Relaxed point defects in P5Ag2Rb13 (P-3m1)

Each is one defect in a periodic cell, named by the atoms that it adds and removes. Nearby atoms may have rearranged, and its site needn't be the most stable one. Unless it was free, the lattice is the bulk crystal's, which may come from another functional.

One Ag vacancy (Ag5P15Rb39, net moment 1 μB), relaxed in r2SCAN+rVV10:
59
Lattice="-8.7206 -5.0348 0 8.7206 -5.0348 0 0 0 22.9582" pbc="T T T"
P 0 -9.998 0.039
P -2.844 -5.071 0.039
P 2.844 -5.071 0.039
Rb -2.907 -1.678 1.047
Rb 2.907 -1.678 1.047
Rb 0 -6.713 1.513
Rb -5.604 -3.478 2.342
Rb 5.604 -3.478 2.342
Rb 0 -3.114 2.342
Rb 0 -9.946 3.752
Rb -2.799 -5.097 3.752
Rb 2.799 -5.097 3.752
P -2.907 -1.678 4.425
P 2.907 -1.678 4.425
P 0 -6.713 5.007
Rb -5.703 -3.421 6.016
Rb 5.703 -3.421 6.016
Rb 0 -3.228 6.016
Ag -2.907 -1.678 6.866
Ag 2.907 -1.678 6.866
Rb 0 -9.672 7.723
Rb -2.562 -5.234 7.723
Rb 2.562 -5.234 7.723
P -2.907 -1.678 9.266
P 2.907 -1.678 9.266
P 0 -6.713 9.635
Rb -5.676 -3.436 10.124
Rb 5.676 -3.436 10.124
Rb 0 -3.198 10.124
Rb 0 -9.865 11.42
Rb -2.73 -5.137 11.42
Rb 2.73 -5.137 11.42
Rb -2.907 -1.678 12.745
Rb 2.907 -1.678 12.745
Rb 0 -6.713 13.126
P -5.8 -3.365 13.591
P 5.8 -3.365 13.591
P 0 -3.34 13.591
Rb -2.935 -5.019 15.066
Rb 2.935 -5.019 15.066
Rb 0 -0.032 15.066
Ag -2.885 -8.379 16.012
Ag 2.885 -8.379 16.012
Ag 0 -3.382 16.012
Rb -2.907 -1.678 16.842
Rb 2.907 -1.678 16.842
Rb 0 -6.713 17.169
P -5.739 -3.399 18.434
P 5.739 -3.399 18.434
P 0 -3.271 18.434
Rb 0 -9.974 19.232
Rb -2.824 -5.083 19.232
Rb 2.824 -5.083 19.232
Rb -2.907 -1.678 20.411
Rb 2.907 -1.678 20.411
Rb 0 -6.713 21.058
Rb -5.757 -3.389 21.796
Rb 5.757 -3.389 21.796
Rb 0 -3.291 21.796
